Relaxed crystal structures

CrMnB2 (Pmc21), relaxed in PBE:
{"group": "Pmc2_1", "cell": {"a": 2.943, "b": 4.141, "c": 5.496}, "sites": [["Mn", "2a", 0, 0.8689, 0.176], ["Cr", "2b", 0.5, 0.6256, 0.823], ["B", "2a", 0, 0.3575, 0.0339], ["B", "2b", 0.5, 0.131, 0.9648]]}

Cr2MnB2 (P4/mbm), relaxed in PBE:
{"group": "P4/mbm", "cell": {"a": 5.537, "c": 2.894}, "sites": [["Cr", "4h", 0.1748, 0.6748, 0.5], ["Mn", "2a", 0, 0, 0], ["B", "4g", 0.3848, 0.8848, 0]]}

CrFeB2 (I41md), relaxed in r2SCAN:
{"group": "I4_1md", "cell": {"a": 2.924, "c": 15.373}, "sites": [["Fe", "4a", 0, 0, 0.3035], ["Cr", "4a", 0, 0, 0.6973], ["B", "4a", 0, 0, 0.1582], ["B", "4a", 0, 0, 0.8405]]}
